Relaxed structures: Hg0.625Cd0.375Te/CdTe on Hg0.625Zn0.375Te(001)

Each layer is strained to the substrate's lattice, and an alloy is one quasirandom cell.

Bulk Hg0.625Cd0.375Te, strained in its (001) plane (Hg0.625Cd0.375Te), relaxed in r2SCAN+rVV10:
{"group": "Pm", "cell": {"a": 9.007, "b": 9.007, "c": 13.513, "beta": 90.0}, "sites": [["Cd", "1a", 0.5003, 0, 0.5625], ["Cd", "1b", 0.4998, 0.5, 0.0625], ["Cd", "1b", 0.5003, 0.5, 0.5626], ["Cd", "1b", 0.9997, 0.5, 0.5626], ["Cd", "2c", 0.7499, 0.2501, 0.8123], ["Hg", "1a", 0, 0, 0.0624], ["Hg", "1a", 0.5001, 0, 0.0625], ["Hg", "1a", 0.9999, 0, 0.5626], ["Hg", "1b", 0.9999, 0.5, 0.0624], ["Hg", "2c", 0.25, 0.25, 0.3125], ["Hg", "2c", 0.2501, 0.2501, 0.8124], ["Hg", "2c", 0.7499, 0.25, 0.3126], ["Te", "1a", 0.25, 0, 0.1875], ["Te", "1a", 0.2505, 0, 0.6873], ["Te", "1a", 0.7494, 0, 0.6879], ["Te", "1a", 0.7501, 0, 0.1877], ["Te", "1b", 0.25, 0.5, 0.6868], ["Te", "1b", 0.2503, 0.5, 0.1872], ["Te", "1b", 0.7495, 0.5, 0.1873], ["Te", "1b", 0.75, 0.5, 0.6875], ["Te", "2c", 0.4999, 0.25, 0.4381], ["Te", "2c", 0.5005, 0.2505, 0.9375], ["Te", "2c", 0.9997, 0.2499, 0.9371], ["Te", "2c", 0, 0.2504, 0.4377]]}

Bulk CdTe, strained in its (001) plane (CdTe), relaxed in r2SCAN+rVV10:
{"group": "I-4m2", "cell": {"a": 4.504, "c": 6.74}, "sites": [["Cd", "2a", 0, 0, 0], ["Te", "2d", 0, 0.5, 0.75]]}

A superlattice of the two layers (31 Cd, 17 Hg and 48 Te atoms), relaxed in r2SCAN:
96
Lattice="9.0071 0 0 0 9.0071 0 0 0 40.488" pbc="T T T"
Hg 0 0 0.844
Hg 4.504 0 0.845
Hg -0.001 4.504 0.843
Cd 4.503 4.504 0.845
Te 2.252 0 2.535
Te 6.756 0 2.535
Te 2.254 4.504 2.531
Te 6.751 4.504 2.531
Hg 2.251 2.252 4.224
Hg 6.755 2.252 4.224
Hg 2.251 6.755 4.224
Hg 6.755 6.755 4.224
Te -0.001 2.256 5.916
Te 4.503 2.252 5.921
Te -0.001 6.751 5.916
Te 4.503 6.755 5.921
Hg 0 0 7.603
Cd 4.507 0 7.6
Cd 4.507 4.504 7.603
Cd 9.004 4.504 7.605
Te 2.258 0 9.288
Te 6.749 0 9.296
Te 2.252 4.504 9.281
Te 6.756 4.504 9.292
Hg 2.253 2.252 10.98
Cd 6.755 2.252 10.977
Hg 2.253 6.755 10.98
Cd 6.755 6.755 10.977
Te 4.51 2.257 12.669
Te 9.004 2.251 12.664
Te 4.51 6.75 12.669
Te 9.004 6.756 12.664
Hg 0.001 0 14.357
Hg 4.505 0 14.358
Hg -0.001 4.504 14.358
Cd 4.502 4.504 14.358
Te 2.252 0 16.046
Te 6.757 0 16.049
Te 2.254 4.504 16.044
Te 6.75 4.504 16.045
Hg 2.251 2.252 17.735
Hg 6.755 2.252 17.738
Hg 2.251 6.755 17.735
Hg 6.755 6.755 17.738
Te 0 2.252 19.431
Te 4.502 2.252 19.433
Te 0 6.755 19.431
Te 4.502 6.755 19.433
Cd 0 0 21.112
Cd 4.503 0 21.112
Cd 0 4.504 21.113
Cd 4.503 4.504 21.113
Te 2.251 0 22.798
Te 6.755 0 22.797
Te 2.251 4.504 22.798
Te 6.755 4.504 22.798
Cd 2.251 2.252 24.482
Cd 6.755 2.252 24.482
Cd 2.251 6.755 24.482
Cd 6.755 6.755 24.482
Te 0 2.252 26.167
Te 4.503 2.252 26.167
Te 0 6.755 26.167
Te 4.503 6.755 26.167
Cd 0 0 27.852
Cd 4.503 0 27.852
Cd 0 4.504 27.852
Cd 4.503 4.504 27.852
Te 2.252 0 29.536
Te 6.755 0 29.536
Te 2.252 4.504 29.536
Te 6.755 4.504 29.536
Cd 2.252 2.252 31.22
Cd 6.755 2.252 31.22
Cd 2.252 6.755 31.22
Cd 6.755 6.755 31.22
Te 0 2.252 32.905
Te 4.503 2.252 32.905
Te 0 6.756 32.905
Te 4.503 6.755 32.905
Cd 0 0 34.59
Cd 4.503 0 34.589
Cd 0 4.504 34.589
Cd 4.503 4.504 34.589
Te 2.252 0 36.274
Te 6.755 0 36.274
Te 2.252 4.504 36.274
Te 6.755 4.504 36.274
Cd 2.253 2.252 37.958
Cd 6.754 2.252 37.958
Cd 2.253 6.755 37.958
Cd 6.754 6.755 37.958
Te 0 2.251 39.639
Te 4.503 2.258 39.643
Te 4.503 6.749 39.643
Te 0 6.756 39.639
